Relaxed surfaces of BiLaAl2O6 (Cmc21)

Miller indices refer to the conventional cell with roughly a = 7.6 Å, b = 7.6 Å, c = 7.6 Å. A slab's termination, or an adsorbate's site, needn't be the most stable one. Unless it was free, the lattice is the bulk crystal's, which may come from another functional.

A (001) slab (8 Al, 4 Bi, 4 La and 24 O atoms), relaxed in r2SCAN with the first 20 atoms held:
40
Lattice="5.3561 0 0 -0.0248 5.3561 0 0 0 29.1169" pbc="T T F"
O 1.291 4.047 11.642
Al 2.712 0.008 11.701
Al 5.336 2.644 11.701
O 1.377 1.371 11.793
O 3.967 3.973 11.793
O 4.025 1.325 11.94
Bi 0.107 5.225 13.257
La 2.694 2.65 13.635
O 0.106 2.85 13.653
O 2.482 5.237 13.653
O 4.041 1.31 15.464
Al -0.004 2.712 15.523
Al 2.619 5.348 15.523
O 1.365 1.383 15.615
O 3.955 3.985 15.615
O 1.306 4.031 15.762
Bi 5.225 0.131 17.079
O 2.849 0.119 17.475
O 5.226 2.506 17.475
La 2.637 2.706 17.457
O 1.322 1.332 7.947
O 4.028 1.322 7.882
O 4.005 4.028 7.947
Al 2.678 0.015 8.005
Al 5.328 2.678 8.005
O 1.313 4.024 7.992
Bi 5.326 0.03 9.276
La 2.656 2.688 9.718
O 2.764 0.076 9.842
O 5.268 2.592 9.842
Al 2.727 0.017 19.344
Al 5.327 2.629 19.344
O 1.139 4.197 19.332
O 1.524 1.534 19.467
O 3.804 3.825 19.467
O 4.146 1.205 19.668
Bi 0.209 5.123 21.061
La 2.701 2.642 21.179
O 0.125 2.917 21.367
O 2.414 5.217 21.367

A (001) slab (16 Al, 8 Bi, 8 La and 48 O atoms), relaxed in r2SCAN with the first 32 atoms held:
80
Lattice="7.5572 0 0 0 7.5923 0 0 0 30.9281" pbc="T T F"
O 0 1.856 13.849
O 3.779 5.652 13.849
Al 1.919 1.917 13.908
Al 5.638 1.917 13.908
Al 1.859 5.713 13.908
Al 5.698 5.713 13.908
O 1.943 0.008 14
O 5.614 0.008 14
O 1.835 3.805 14
O 5.722 3.805 14
O 3.779 1.918 14.147
O 0 5.714 14.147
Bi 0 0.186 15.464
Bi 3.779 3.982 15.464
La 3.779 0.04 15.842
La 0 3.836 15.842
O 1.684 1.86 15.86
O 5.873 1.86 15.86
O 2.094 5.657 15.86
O 5.463 5.657 15.86
Al 1.859 1.88 17.73
O 3.779 1.94 17.671
Al 5.698 1.88 17.73
O 0 5.736 17.671
Al 1.919 5.676 17.73
Al 5.638 5.676 17.73
O 1.835 3.788 17.822
O 5.722 3.788 17.822
O 1.943 7.584 17.822
O 5.614 7.584 17.822
O 0 1.878 17.969
O 3.779 5.674 17.969
O 1.525 1.863 8.172
O 6.032 1.863 8.172
O 1.911 5.707 8.204
O 5.646 5.707 8.204
La 3.779 7.084 8.24
Bi 0 0.319 8.323
La 0 3.961 8.285
Al 1.944 1.904 9.997
Al 5.613 1.904 9.997
O 3.779 2.209 10.009
O 0 6.051 10.042
O 2.216 0.009 10.096
O 5.342 0.009 10.096
Al 1.901 5.652 10.075
Al 5.656 5.652 10.075
O 1.522 3.789 10.162
O 6.035 3.789 10.162
O 0 1.485 10.253
O 3.779 5.511 10.286
Bi 3.779 3.569 11.715
Bi 0 7.365 11.872
O 2.079 1.965 12.007
O 5.478 1.965 12.007
O 1.682 5.761 12.018
O 5.875 5.761 12.018
La 3.779 7.524 12.019
La 0 3.694 12.092
Bi 3.779 3.724 19.241
La 0 3.808 19.605
La 3.779 7.569 19.605
O 2.127 2.015 19.692
O 5.43 2.015 19.692
O 1.915 5.547 19.706
O 5.642 5.547 19.706
Bi 0 7.551 19.95
O 0 1.891 21.348
O 1.884 7.588 21.423
O 5.673 7.588 21.423
Al 1.885 1.865 21.458
Al 5.672 1.865 21.458
O 0 5.697 21.532
Al 1.853 5.703 21.482
Al 5.704 5.703 21.482
O 3.779 5.636 21.945
O 3.779 1.916 22.015
O 1.935 3.768 21.966
O 5.622 3.768 21.966
Bi 3.779 3.784 23.081
